Relaxed point defects in SiSe2 (P21/c)

Each is one defect in a periodic cell, named by the atoms that it adds and removes. Nearby atoms may have rearranged, and its site needn't be the most stable one. Unless it was free, the lattice is the bulk crystal's, which may come from another functional.

P in place of one Se atom (PSe47Si24, atomic moments summing to 0.5 μB), relaxed in r2SCAN+rVV10:
72
Lattice="-7.3526 0 6.131 4.2006 0 12.1188 0 16.9841 0" pbc="T T T"
Se -0.262 3.094 1.476
Se -0.208 7.646 1.54
Se -0.169 16.204 1.48
Se -0.278 11.549 1.599
Si -1.172 9.566 2.316
Si 0.133 7.369 3.783
Si -2.992 13.658 3.936
Se -3.951 3.292 4.521
Se -0.75 5.382 4.503
Se -4.032 7.204 4.524
Se -0.805 0.843 4.599
Se -0.834 9.289 4.558
Se -0.836 13.936 4.631
Se -3.907 15.64 4.627
Se -3.91 11.72 4.719
Si 1.419 5.12 5.173
Si -4.913 5.233 5.274
Si -1.759 15.898 5.365
Si -0.466 1.096 6.843
Si -6.653 1.183 6.782
Si -3.488 11.778 6.969
P -4.501 1.52 7.289
Se 1.828 5.176 7.427
Se 1.702 1.291 7.542
Se -4.532 5.33 7.516
Se -1.317 3.084 7.598
Se -1.234 7.64 7.633
Se 1.908 9.832 7.604
Se -1.434 16.159 7.609
Se -4.361 9.787 7.682
Se -1.322 11.551 7.657
Se -4.435 13.705 7.742
Se 1.861 13.745 7.726
Si -5.42 3.337 8.228
Si 0.858 3.288 8.265
Si -2.198 9.567 8.393
Si -0.915 7.378 9.88
Si -4.027 13.69 9.993
Si 2.293 13.677 9.977
Se -4.983 3.206 10.486
Se 1.289 3.227 10.517
Se -1.818 5.406 10.617
Se -5.066 7.139 10.646
Se 1.24 7.132 10.605
Se -1.865 9.312 10.637
Se -1.75 0.838 10.687
Se -1.865 13.915 10.693
Se -4.89 15.709 10.66
Se 1.417 15.656 10.713
Se 1.358 11.746 10.757
Se -4.989 11.785 10.799
Si 0.344 5.147 11.308
Si -2.74 15.901 11.423
Si 3.595 15.907 11.38
Si -1.444 1.073 12.938
Si -4.558 11.827 13.047
Si 1.764 11.796 13.011
Se 0.753 5.213 13.564
Se 0.708 1.294 13.683
Se -2.337 3.052 13.674
Se -2.336 7.665 13.685
Se 0.875 9.802 13.701
Se -2.392 11.569 13.726
Se -2.433 16.136 13.672
Se 0.817 13.715 13.801
Si -0.178 3.287 14.367
Si -3.29 9.593 14.456
Si -1.994 7.407 15.925
Se -2.893 0.86 16.675
Se -2.867 5.422 16.661
Se -2.964 9.323 16.701
Se -2.889 13.917 16.774

P in place of one Se atom (PSe47Si24, charge -1), relaxed in r2SCAN+rVV10:
72
Lattice="-7.3526 0 6.131 4.2006 0 12.1188 0 16.9841 0" pbc="T T T"
Se -0.278 3.081 1.449
Se -0.353 16.174 1.469
Se -0.146 7.69 1.553
Se -0.253 11.594 1.559
Si -1.111 9.6 2.315
Si 0.164 7.391 3.815
Si -2.954 13.701 3.904
Se -4.022 3.247 4.484
Se -0.783 5.45 4.499
Se -0.66 0.845 4.576
Se -4.033 7.149 4.605
Se -0.788 9.354 4.552
Se -0.792 13.936 4.584
Se -3.833 15.692 4.597
Se -3.89 11.777 4.703
Si 1.414 5.027 5.146
Si -4.943 5.163 5.331
Si -1.67 15.926 5.325
Si -0.38 1.108 6.833
Si -6.723 1.135 6.856
Si -3.471 11.817 6.952
Se 1.74 5.255 7.444
Se -4.596 1.324 7.606
Se 1.742 1.326 7.629
Se -1.314 3.058 7.565
Se -4.536 5.199 7.561
Se -1.236 7.671 7.619
Se -4.356 9.827 7.644
Se 1.952 9.797 7.594
Se -1.311 11.574 7.648
Se -1.361 16.158 7.57
Se -4.407 13.742 7.744
Se 1.874 13.708 7.686
Si 0.849 3.344 8.26
Si -2.203 9.59 8.378
Si -5.484 3.286 8.484
Si -0.934 7.4 9.868
Si 2.289 13.668 9.939
Si -4.001 13.683 9.996
Se 1.248 3.275 10.522
P -5.078 3.17 10.608
Se -1.846 5.433 10.596
Se 1.212 7.178 10.616
Se -1.89 9.337 10.623
Se 1.388 15.65 10.623
Se -1.761 0.833 10.652
Se -5.064 7.122 10.67
Se 1.361 11.744 10.745
Se -1.841 13.921 10.695
Se -4.889 15.67 10.689
Se -4.939 11.754 10.777
Si 0.312 5.19 11.315
Si -2.734 15.907 11.418
Si 3.545 15.911 11.353
Si -1.469 1.12 12.899
Si -4.527 11.791 13.029
Si 1.781 11.807 12.998
Se 0.676 1.347 13.646
Se -2.371 3.098 13.61
Se 0.726 5.257 13.568
Se -2.269 7.66 13.717
Se 0.924 9.814 13.711
Se -2.364 11.56 13.725
Se -2.433 16.172 13.662
Se 0.818 13.727 13.771
Si -0.22 3.333 14.354
Si -3.246 9.576 14.465
Si -1.97 7.389 15.972
Se -2.849 0.842 16.717
Se -2.895 5.433 16.7
Se -2.938 9.331 16.71
Se -2.904 13.928 16.754

Sb in place of one Se atom (SbSe47Si24, charge -1), relaxed in r2SCAN+rVV10:
72
Lattice="-7.3526 0 6.131 4.2006 0 12.1188 0 16.9841 0" pbc="T T T"
Se -0.212 3.072 1.331
Se -0.318 16.175 1.43
Se -0.182 7.661 1.575
Se -0.28 11.563 1.564
Si -1.151 9.577 2.323
Si 0.127 7.381 3.84
Si -2.964 13.704 3.905
Se -3.989 3.257 4.463
Se -0.803 5.439 4.546
Se -4.029 7.197 4.538
Se -0.596 0.837 4.59
Se -0.831 9.347 4.562
Se -0.801 13.933 4.575
Se -3.839 15.697 4.594
Se -3.912 11.782 4.698
Si 1.383 5.078 5.273
Si -4.901 5.196 5.26
Si -1.67 15.929 5.323
Si -6.695 1.109 6.748
Si -0.363 1.094 6.856
Si -3.499 11.817 6.947
Se -4.536 1.27 7.405
Se -4.477 5.205 7.485
Se -1.324 3.042 7.573
Se 1.686 5.295 7.571
Se -1.236 7.689 7.631
Se -4.375 9.822 7.64
Se 1.916 9.816 7.595
Se -1.336 11.586 7.639
Se -1.35 16.142 7.574
Se -4.441 13.738 7.735
Se 1.844 13.714 7.687
Se 1.724 1.327 7.756
Si -5.397 3.243 8.303
Si 0.808 3.354 8.335
Si -2.221 9.604 8.378
Si -0.936 7.438 9.884
Si 2.267 13.641 9.937
Si -4.015 13.682 9.983
Se -1.652 0.775 10.631
Se 1.21 3.289 10.587
Se -1.854 5.472 10.604
Se -1.917 9.366 10.625
Se 1.37 15.615 10.641
Sb -4.895 2.934 10.729
Se -5.101 7.146 10.711
Se 1.202 7.225 10.659
Se 1.338 11.719 10.749
Se -1.847 13.882 10.669
Se -4.859 15.69 10.675
Se -4.975 11.766 10.77
Si 0.298 5.231 11.335
Si 3.538 15.882 11.323
Si -2.695 15.884 11.394
Si -1.423 1.1 12.882
Si -4.557 11.803 13.02
Si 1.756 11.794 13.002
Se -2.332 3.083 13.581
Se 0.729 5.264 13.576
Se -2.411 16.163 13.638
Se 0.713 1.334 13.651
Se -2.32 7.669 13.683
Se 0.885 9.807 13.719
Se -2.394 11.567 13.711
Se 0.808 13.721 13.772
Si -0.19 3.324 14.341
Si -3.28 9.587 14.452
Si -1.978 7.404 15.93
Se -2.89 0.807 16.629
Se -2.868 5.436 16.666
Se -2.952 9.331 16.694
Se -2.919 13.896 16.732

Sb in place of one Se atom (SbSe47Si24, charge +1), loosely relaxed in r2SCAN+rVV10:
72
Lattice="-7.3526 0 6.131 4.2006 0 12.1188 0 16.9841 0" pbc="T T T"
Se -0.19 3.153 1.424
Se -0.138 16.282 1.387
Se -0.192 7.647 1.573
Se -0.274 11.546 1.638
Si -1.159 9.562 2.361
Si 0.179 7.362 3.808
Si -2.988 13.627 3.932
Se -0.68 5.35 4.503
Se -4.04 7.298 4.511
Se -0.82 0.859 4.622
Se -3.87 3.439 4.631
Se -0.8 9.263 4.602
Se -0.836 13.963 4.634
Se -3.932 15.613 4.618
Se -3.895 11.696 4.727
Si 1.48 5.088 5.187
Si -4.945 5.413 5.365
Si -1.787 15.901 5.363
Si -6.787 1.242 6.54
Sb -4.226 1.625 6.655
Si -0.477 1.107 6.87
Si -3.472 11.753 6.978
Se 1.905 5.14 7.446
Se 1.692 1.257 7.554
Se -4.52 5.515 7.583
Se 1.874 9.825 7.586
Se -1.5 16.185 7.625
Se -1.284 3.107 7.659
Se -1.202 7.612 7.694
Se -4.34 9.761 7.695
Se -1.311 11.533 7.676
Se -4.435 13.684 7.725
Se 1.794 13.726 7.722
Si -5.349 3.472 8.187
Si 0.907 3.274 8.3
Si -2.182 9.55 8.422
Si -0.916 7.374 9.946
Si 2.234 13.616 9.967
Si -4.041 13.675 9.976
Se -4.917 3.181 10.43
Se 1.295 3.23 10.565
Se -4.885 15.712 10.634
Se -1.724 0.817 10.746
Se -1.826 5.396 10.688
Se -5.019 7.12 10.691
Se 1.238 7.111 10.692
Se -1.864 9.315 10.674
Se -1.879 13.883 10.687
Se 1.304 15.561 10.736
Se 1.362 11.671 10.773
Se -5.024 11.784 10.781
Si 3.485 15.877 11.321
Si 0.33 5.133 11.371
Si -2.745 15.865 11.423
Si -1.469 1.001 13
Si -4.601 11.824 13.029
Si 1.773 11.769 13.028
Se -2.354 3.007 13.731
Se 0.744 5.151 13.655
Se -2.362 7.682 13.684
Se 0.889 9.78 13.739
Se -2.433 11.586 13.715
Se -2.467 16.064 13.685
Se 0.679 1.223 13.804
Se 0.816 13.693 13.803
Si -0.209 3.22 14.391
Si -3.329 9.615 14.448
Si -2.02 7.465 15.914
Se -3.196 0.869 16.508
Se -2.863 5.467 16.698
Se -3.009 9.355 16.699
Se -2.944 13.915 16.749

Sb in place of one Se atom (SbSe47Si24, atomic moments summing to 0.4 μB), relaxed in r2SCAN+rVV10:
72
Lattice="-7.3526 0 6.131 4.2006 0 12.1188 0 16.9841 0" pbc="T T T"
Se -0.211 3.066 1.487
Se -0.223 7.667 1.548
Se -0.431 16.155 1.48
Se -0.309 11.567 1.56
Si -1.19 9.59 2.309
Si 0.109 7.407 3.794
Si -2.969 13.667 3.912
Se -3.975 3.281 4.516
Se -0.779 5.426 4.524
Se -4.031 7.192 4.549
Se -0.703 0.826 4.591
Se -0.853 9.336 4.553
Se -0.792 13.879 4.571
Se -3.806 15.671 4.648
Se -3.93 11.76 4.711
Si 1.382 5.187 5.228
Si -4.916 5.22 5.298
Si -1.628 15.861 5.344
Si -6.745 1.071 6.819
Si -0.317 1.069 6.83
Si -3.508 11.802 6.961
Sb -4.267 1.173 7.478
Se -4.524 5.338 7.539
Se 1.794 5.265 7.483
Se 1.821 1.351 7.568
Se -1.254 3.033 7.563
Se -1.247 7.667 7.631
Se 1.918 9.811 7.597
Se -1.165 16.064 7.574
Se -4.384 9.807 7.661
Se -1.347 11.569 7.659
Se -4.457 13.728 7.739
Se 1.847 13.711 7.684
Si -5.386 3.348 8.302
Si 0.901 3.325 8.278
Si -2.228 9.584 8.391
Si -0.932 7.396 9.877
Si 2.229 13.651 9.942
Si -4.033 13.686 9.984
Se 1.287 3.264 10.533
Se -5.003 3.283 10.573
Se -1.824 5.412 10.597
Se 1.217 7.168 10.629
Se -1.906 9.319 10.636
Se 1.301 15.621 10.634
Se -1.775 0.857 10.675
Se -5.092 7.186 10.664
Se 1.297 11.73 10.75
Se -1.872 13.921 10.681
Se -4.9 15.701 10.663
Se -4.971 11.766 10.778
Si 0.328 5.177 11.326
Si -2.744 15.908 11.413
Si 3.453 15.889 11.363
Si -1.474 1.099 12.93
Si -4.549 11.8 13.03
Si 1.724 11.804 12.999
Se 0.74 5.237 13.582
Se 0.678 1.32 13.668
Se -2.365 3.073 13.678
Se -2.32 7.655 13.696
Se 0.85 9.812 13.712
Se -2.388 11.562 13.725
Se -2.433 16.142 13.659
Se 0.78 13.73 13.786
Si -0.203 3.31 14.368
Si -3.28 9.583 14.457
Si -1.987 7.403 15.941
Se -2.98 0.825 16.694
Se -2.871 5.427 16.687
Se -2.955 9.327 16.702
Se -2.971 13.92 16.774

Sb in place of one Se atom (SbSe47Si24, charge +3), loosely relaxed in r2SCAN+rVV10:
72
Lattice="-7.3526 0 6.131 4.2006 0 12.1188 0 16.9841 0" pbc="T T T"
Se -0.238 7.68 1.526
Se -0.248 3.073 1.606
Se -0.246 11.586 1.638
Se -0.438 16.245 1.678
Si -1.156 9.6 2.36
Sb -1.879 0.952 3.349
Si 0.126 7.385 3.756
Si -2.72 13.807 3.911
Se -3.978 3.134 4.305
Se -0.755 5.369 4.446
Se -3.924 7.078 4.513
Se -0.793 9.3 4.588
Se -0.564 13.961 4.665
Se -3.426 16.003 4.664
Se -3.917 12.104 4.757
Si 1.399 5.146 5.147
Si -4.834 5.143 5.245
Si -1.277 15.869 5.711
Si -0.354 0.693 6.948
Si -6.71 1.136 6.892
Si -3.454 11.933 7.019
Se -1.294 2.75 7.25
Se 1.741 5.135 7.407
Se 1.796 1.158 7.492
Se -4.549 1.272 7.532
Se -4.402 5.148 7.488
Se -1.304 7.706 7.555
Se -4.368 9.928 7.585
Se 1.954 9.795 7.716
Se -1.298 11.642 7.664
Se 1.952 13.73 7.797
Se -4.436 13.827 7.856
Se -1.321 15.871 7.968
Si 0.822 3.182 8.08
Si -2.222 9.643 8.345
Si -5.343 3.27 8.354
Si -0.956 7.438 9.79
Si 2.218 13.649 10.054
Si -4.07 13.652 10.111
Se 1.179 3.21 10.35
Se -1.85 5.436 10.494
Se 1.223 7.176 10.474
Se -4.971 3.191 10.573
Se -5.061 7.122 10.593
Se -1.905 9.351 10.588
Se -1.893 0.798 10.742
Se 1.229 15.668 10.681
Se -4.983 11.722 10.879
Se 1.298 11.745 10.854
Se -1.912 13.843 10.866
Se -4.925 15.667 10.853
Si 0.311 5.196 11.122
Si 3.324 15.946 11.427
Si -2.77 15.82 11.569
Si -1.599 1.063 12.949
Si -4.505 11.767 13.131
Si 1.797 11.836 13.086
Se 0.759 1.485 13.298
Se 0.787 5.311 13.396
Se -2.37 3.085 13.637
Se -2.284 7.624 13.691
Se 0.864 9.902 13.839
Se -2.341 11.539 13.806
Se 0.954 13.867 13.825
Se -2.343 16.115 13.822
Si -0.197 3.465 14.197
Si -3.222 9.544 14.518
Si -1.904 7.34 15.914
Se -2.776 5.317 16.643
Se -2.99 0.854 16.822
Se -2.824 9.247 16.751
Se -3.007 14.008 17.016

Sb in place of one Se atom (SbSe47Si24, charge +2, atomic moments summing to 0.6 μB), loosely relaxed in r2SCAN+rVV10:
72
Lattice="-7.3526 0 6.131 4.2006 0 12.1188 0 16.9841 0" pbc="T T T"
Se -0.482 16.135 1.449
Se -0.266 7.63 1.53
Se -0.343 11.521 1.474
Se -0.274 2.991 1.656
Si -1.214 9.565 2.286
Si 0.095 7.416 3.768
Si -2.983 13.664 3.877
Sb 0.447 0.438 4.326
Se -3.93 3.234 4.431
Se -0.853 9.348 4.531
Se -0.788 13.571 4.534
Se -0.761 5.439 4.561
Se -4.019 7.152 4.616
Se -3.546 15.783 4.579
Se -4.109 11.875 4.722
Si 1.408 5.244 5.224
Si -1.364 15.657 5.209
Si -4.888 5.142 5.263
Si -6.776 1.049 6.885
Si 0.088 1.012 6.881
Si -3.647 11.884 6.966
Se -1.062 2.934 7.293
Se -4.444 5.144 7.519
Se 1.862 5.343 7.463
Se -1.045 16.094 7.452
Se -4.598 1.242 7.626
Se -1.381 7.752 7.612
Se 1.924 9.718 7.602
Se -4.515 9.887 7.651
Se -1.495 11.666 7.683
Se 1.763 13.601 7.713
Se 2.096 1.43 7.832
Se -4.638 13.83 7.759
Si -5.415 3.272 8.346
Si 0.981 3.414 8.263
Si -2.357 9.659 8.401
Si -1.015 7.483 9.85
Si -4.181 13.635 9.964
Si 2.184 13.613 9.958
Se 1.196 3.349 10.526
Se -1.909 0.926 10.618
Se -4.937 3.302 10.605
Se -1.876 5.49 10.584
Se -5.077 7.203 10.573
Se 1.151 7.276 10.577
Se -1.994 9.39 10.638
Se 1.293 15.65 10.573
Se -2.036 14.006 10.659
Se -5.001 11.712 10.807
Se 1.199 11.724 10.751
Se -5.052 15.557 11.136
Si 0.278 5.295 11.302
Si 3.446 15.898 11.291
Si -2.741 16.006 11.484
Si -1.45 1.206 12.873
Si 1.673 11.759 12.991
Si -4.557 11.718 13.08
Se 0.717 1.397 13.527
Se 0.773 5.325 13.546
Se -2.32 3.164 13.639
Se -2.273 7.618 13.73
Se -2.302 16.21 13.679
Se 0.801 9.797 13.768
Se -2.4 11.526 13.755
Se 0.772 13.715 13.761
Si -0.141 3.382 14.301
Si -3.268 9.525 14.484
Si -1.971 7.37 15.982
Se -2.855 5.376 16.714
Se -2.958 9.29 16.729
Se -2.997 13.926 16.728
Se -2.865 0.844 16.754

Sn in place of one Se atom (Se47Si24Sn, charge -2), relaxed in r2SCAN+rVV10:
72
Lattice="-7.3526 0 6.131 4.2006 0 12.1188 0 16.9841 0" pbc="T T T"
Se -0.205 3.091 1.252
Se -0.338 16.164 1.422
Se -0.271 11.51 1.537
Se -0.167 7.606 1.605
Si -1.133 9.541 2.327
Si 0.134 7.336 3.874
Si -3.031 13.642 3.927
Se 0.113 1.557 4.53
Se -4.002 3.247 4.504
Se -0.905 13.927 4.534
Se -0.819 5.431 4.631
Se -4.054 7.21 4.572
Se -0.809 9.319 4.569
Se -4.1 15.485 4.593
Se -3.913 11.644 4.684
Si -1.755 16.213 4.827
Si -4.91 5.195 5.28
Si 1.375 5.059 5.375
Si -6.715 1.093 6.727
Si -0.221 1.259 6.739
Si -3.526 11.789 6.914
Se -1.313 16.336 7.208
Se -4.563 1.248 7.389
Se -4.496 5.202 7.495
Se -1.287 3.128 7.638
Se 1.902 9.79 7.556
Se -1.365 11.544 7.637
Se 1.679 5.394 7.675
Se -1.29 7.664 7.696
Se -4.421 9.814 7.67
Se -4.433 13.728 7.704
Se 1.798 13.682 7.684
Se 1.781 1.437 7.873
Si -5.417 3.23 8.311
Si 0.816 3.433 8.425
Si -2.276 9.596 8.407
Si -1.011 7.437 9.949
Si 2.256 13.593 9.932
Si -3.989 13.675 9.944
Se -1.52 0.734 10.599
Se -1.807 13.869 10.592
Se 1.367 15.568 10.634
Se -4.817 15.682 10.647
Se 1.194 3.339 10.681
Se -1.896 5.466 10.707
Se -5.09 7.098 10.739
Se 1.119 7.254 10.75
Se -1.994 9.367 10.664
Se 1.345 11.652 10.728
Sn -4.831 2.786 10.842
Se -4.972 11.771 10.753
Si 3.538 15.843 11.314
Si -2.64 15.87 11.336
Si 0.262 5.249 11.441
Si -1.369 1.059 12.861
Si -4.578 11.796 13.004
Si 1.755 11.751 12.99
Se -2.302 3.042 13.566
Se -2.392 16.133 13.588
Se 0.738 1.299 13.723
Se 0.71 5.27 13.674
Se -2.311 7.675 13.703
Se 0.906 9.751 13.719
Se -2.422 11.561 13.732
Se 0.75 13.622 13.759
Si -0.183 3.29 14.38
Si -3.31 9.58 14.456
Si -1.999 7.404 15.952
Se -2.934 0.786 16.613
Se -2.877 5.429 16.676
Se -3.018 9.31 16.703
Se -2.925 13.859 16.699

Sn in place of one Se atom (Se47Si24Sn), loosely relaxed in r2SCAN+rVV10:
72
Lattice="-7.3526 0 6.131 4.2006 0 12.1188 0 16.9841 0" pbc="T T T"
Se -0.233 2.975 1.479
Se -0.318 16.08 1.457
Se -0.184 7.654 1.56
Se -0.279 11.552 1.579
Si -1.168 9.568 2.318
Si 0.136 7.4 3.811
Si -2.95 13.673 3.903
Se -0.863 0.913 4.465
Se -3.931 3.227 4.524
Se -0.716 5.421 4.536
Se -4.031 7.122 4.589
Se -0.878 9.316 4.562
Se -0.777 13.952 4.576
Se -3.852 15.644 4.642
Se -3.866 11.746 4.703
Si -4.916 5.137 5.314
Si 1.46 5.266 5.335
Si -1.681 15.92 5.3
Si -0.487 1.241 6.676
Si -6.71 1.03 6.822
Si -3.492 11.815 6.961
Se 1.753 1.709 7.094
Se -4.555 1.187 7.489
Se -1.209 16.233 7.519
Se -1.399 3.115 7.608
Se -4.558 5.162 7.562
Se 1.583 5.536 7.646
Se -4.408 9.831 7.643
Se 1.929 9.774 7.603
Se -1.298 7.667 7.654
Se -1.343 11.557 7.686
Se -4.425 13.746 7.743
Se 1.863 13.675 7.677
Si 0.78 3.523 8.224
Si -5.413 3.157 8.401
Si -2.269 9.592 8.406
Si -0.971 7.427 9.897
Si 2.287 13.62 9.923
Si -4.012 13.663 9.991
Se 1.228 3.221 10.453
Se -1.855 5.416 10.618
Se 1.391 15.61 10.607
Se -1.606 0.72 10.682
Se 1.149 7.175 10.72
Se -5.069 7.279 10.679
Se -1.941 9.339 10.658
Se 1.352 11.708 10.744
Se -1.84 13.874 10.672
Se -4.861 15.669 10.708
Se -4.961 11.74 10.773
Sn -4.357 3.214 10.877
Si 0.312 5.132 11.333
Si 3.544 15.842 11.34
Si -2.699 15.848 11.437
Si -1.395 1.044 12.939
Si -4.537 11.759 13.027
Si 1.764 11.785 12.997
Se 0.788 5.182 13.565
Se 0.755 1.276 13.658
Se -2.282 3.022 13.703
Se -2.289 7.619 13.715
Se 0.878 9.799 13.702
Se -2.38 11.521 13.737
Se -2.444 16.141 13.685
Se 0.813 13.714 13.775
Si -0.115 3.26 14.399
Si -3.27 9.539 14.47
Si -1.979 7.344 15.965
Se -2.902 0.799 16.699
Se -2.872 5.365 16.691
Se -2.96 9.271 16.716
Se -2.902 13.871 16.733

Sn in place of one Se atom (Se47Si24Sn, charge +2), relaxed in r2SCAN+rVV10:
72
Lattice="-7.3526 0 6.131 4.2006 0 12.1188 0 16.9841 0" pbc="T T T"
Se -0.356 7.701 1.455
Se -0.292 11.602 1.529
Se -0.407 3.188 1.612
Se -0.256 16.185 1.707
Si -1.249 9.652 2.233
Si -0.011 7.491 3.69
Si -2.968 13.63 3.912
Se -0.968 5.521 4.424
Se -0.854 0.807 4.513
Se -3.949 3.297 4.485
Se -4.073 7.166 4.46
Se -0.908 9.405 4.49
Si 1.245 5.104 4.602
Se -3.877 15.607 4.64
Se -3.922 11.712 4.687
Se -0.813 13.865 4.674
Si -4.964 5.218 5.243
Si -1.737 15.828 5.349
Si -0.475 1.072 6.701
Se 2.004 4.963 6.873
Si -3.519 11.788 6.941
Si -6.677 1.206 7.261
Se 1.82 1.237 7.26
Se -1.235 3.061 7.524
Se -4.593 5.423 7.504
Se -1.346 7.625 7.525
Se -4.452 9.814 7.641
Se 1.875 9.867 7.593
Se -1.406 16.204 7.599
Se -1.37 11.52 7.685
Se -4.426 13.734 7.74
Se 1.958 13.823 7.734
Si 0.964 3.252 8.035
Se -4.694 1.702 8.386
Si -2.304 9.544 8.355
Si -5.723 3.768 8.624
Si -1.011 7.329 9.741
Si -4.006 13.634 9.977
Si 2.391 13.807 9.991
Se 1.447 3.192 10.273
Se -1.828 5.222 10.396
Se 1.169 7.017 10.385
Se -5.179 7.175 10.459
Se -1.962 9.196 10.6
Se 1.359 11.906 10.693
Se -1.821 13.868 10.665
Se -4.867 15.644 10.734
Se 1.628 15.877 10.664
Se -4.979 11.76 10.804
Se -1.666 0.724 10.851
Si 0.342 5.028 11.113
Sn -3.777 2.807 11.508
Si -2.748 15.739 11.526
Si 3.744 15.97 11.546
Si 1.758 11.878 12.942
Si -1.332 0.832 13.132
Si -4.545 11.849 13.058
Se 0.644 5.201 13.394
Se 0.815 9.899 13.593
Se 0.814 1.284 13.689
Se -2.389 7.642 13.654
Se -2.384 11.554 13.721
Se 0.847 13.788 13.785
Se -2.397 15.945 13.796
Se -2.373 2.744 13.975
Si -0.096 3.282 14.349
Si -3.323 9.588 14.429
Si -2.046 7.397 15.891
Se -2.909 5.394 16.635
Se -3.015 9.301 16.674
Se -2.818 13.96 16.923
Se -2.474 0.904 17.104

Sn in place of one Se atom (Se47Si24Sn, charge -1, atomic moments summing to 0.4 μB), loosely relaxed in r2SCAN+rVV10:
72
Lattice="-7.3526 0 6.131 4.2006 0 12.1188 0 16.9841 0" pbc="T T T"
Se -0.243 3.044 1.344
Se -0.349 16.172 1.397
Se -0.165 7.616 1.592
Se -0.231 11.528 1.569
Si -1.117 9.547 2.334
Si 0.125 7.313 3.859
Si -2.879 13.738 3.863
Se -4.057 3.257 4.489
Se -0.716 13.979 4.545
Se -3.762 15.734 4.537
Se -0.509 0.911 4.621
Se -0.839 5.395 4.579
Se -4.055 7.193 4.579
Se -0.803 9.304 4.572
Se -3.834 11.819 4.652
Si 1.35 5.005 5.349
Si -4.948 5.2 5.297
Si -1.601 15.964 5.296
Si -6.713 1.102 6.725
Si -0.373 1.128 6.903
Si -3.472 11.846 6.91
Se -4.56 1.246 7.371
Se -4.524 5.208 7.514
Se 1.938 9.802 7.532
Se -1.37 3.057 7.62
Se -1.281 7.68 7.642
Se -4.395 9.858 7.564
Se -1.336 16.149 7.56
Se 1.599 5.361 7.655
Se -1.331 11.575 7.651
Se 1.858 13.692 7.651
Se -4.406 13.772 7.695
Se 1.705 1.397 7.807
Si -5.424 3.221 8.331
Si 0.756 3.409 8.405
Si -2.268 9.605 8.36
Si -1.019 7.439 9.899
Si 2.296 13.618 9.899
Si -3.982 13.7 9.945
Se -1.568 0.767 10.623
Se 1.159 3.328 10.648
Se -1.913 5.463 10.635
Se -2.027 9.359 10.616
Se -1.813 13.89 10.638
Se 1.378 15.59 10.583
Se -4.818 15.71 10.643
Se -5.108 7.052 10.736
Se 1.109 7.254 10.708
Se 1.383 11.693 10.728
Se -4.944 11.777 10.719
Sn -4.855 2.76 10.829
Si 3.536 15.876 11.287
Si 0.233 5.256 11.4
Si -2.656 15.89 11.367
Si -1.413 1.107 12.879
Si -4.531 11.793 12.973
Si 1.815 11.775 12.983
Se -2.358 3.08 13.568
Se 0.677 5.302 13.638
Se -2.411 16.168 13.616
Se 0.702 1.36 13.686
Se -2.291 7.672 13.687
Se 0.924 9.805 13.72
Se -2.375 11.563 13.692
Se 0.885 13.722 13.73
Si -0.226 3.342 14.367
Si -3.272 9.586 14.433
Si -1.992 7.407 15.941
Se -2.902 0.808 16.602
Se -2.904 5.448 16.669
Se -2.981 9.334 16.682
Se -2.895 13.898 16.7

Sn in place of one Se atom (Se47Si24Sn, charge +1, atomic moments summing to 0.6 μB), relaxed in r2SCAN+rVV10:
72
Lattice="-7.3526 0 6.131 4.2006 0 12.1188 0 16.9841 0" pbc="T T T"
Se -0.1 2.943 1.519
Se -0.332 16.06 1.47
Se -0.177 7.627 1.571
Se -0.28 11.532 1.586
Si -1.173 9.553 2.32
Si 0.176 7.414 3.808
Si -2.934 13.66 3.92
Se -0.851 0.906 4.409
Se -3.954 3.193 4.492
Se -0.572 5.392 4.584
Se -4.013 7.096 4.6
Se -0.88 9.292 4.571
Se -0.759 13.927 4.599
Se -3.865 11.735 4.704
Se -3.814 15.645 4.662
Si -4.903 5.114 5.302
Si -1.637 15.911 5.3
Si 1.568 5.424 5.433
Si -0.424 1.27 6.594
Si -6.66 0.961 6.833
Se 1.842 1.763 6.985
Si -3.491 11.804 6.961
Se -4.466 1.079 7.469
Se -1.301 3.161 7.53
Se -1.098 16.283 7.505
Se -4.444 5.1 7.553
Se -4.397 9.816 7.647
Se 1.938 9.774 7.639
Se 1.728 5.562 7.718
Se -1.304 7.654 7.665
Se -1.343 11.559 7.701
Se -4.449 13.725 7.736
Se 1.848 13.666 7.68
Si 0.861 3.536 8.202
Si -5.258 3.071 8.295
Si -2.261 9.592 8.417
Si -0.976 7.419 9.903
Si 2.251 13.623 9.929
Si -4.048 13.645 9.981
Se 1.249 3.186 10.432
Se -1.855 5.389 10.628
Se -1.881 13.975 10.649
Se 1.368 15.632 10.611
Se -1.951 0.894 10.683
Se 1.14 7.147 10.734
Se -5.007 7.376 10.682
Se -1.909 9.337 10.67
Se -4.995 15.611 10.705
Sn -4.404 3.298 10.839
Se -4.925 11.7 10.788
Se 1.316 11.716 10.76
Si 0.319 5.094 11.322
Si 3.522 15.834 11.344
Si -2.854 15.883 11.426
Si -1.549 1.091 12.944
Si -4.526 11.754 13.048
Si 1.759 11.777 13.008
Se 0.63 1.27 13.585
Se 0.783 5.152 13.556
Se 0.876 9.782 13.705
Se -2.515 16.147 13.668
Se -2.384 3.074 13.754
Se -2.279 7.616 13.752
Se -2.37 11.522 13.768
Se 0.825 13.71 13.794
Si -0.174 3.26 14.374
Si -3.261 9.543 14.504
Si -1.976 7.344 16.001
Se -2.877 0.783 16.718
Se -2.934 13.866 16.735
Se -2.874 5.372 16.762
Se -2.948 9.271 16.752
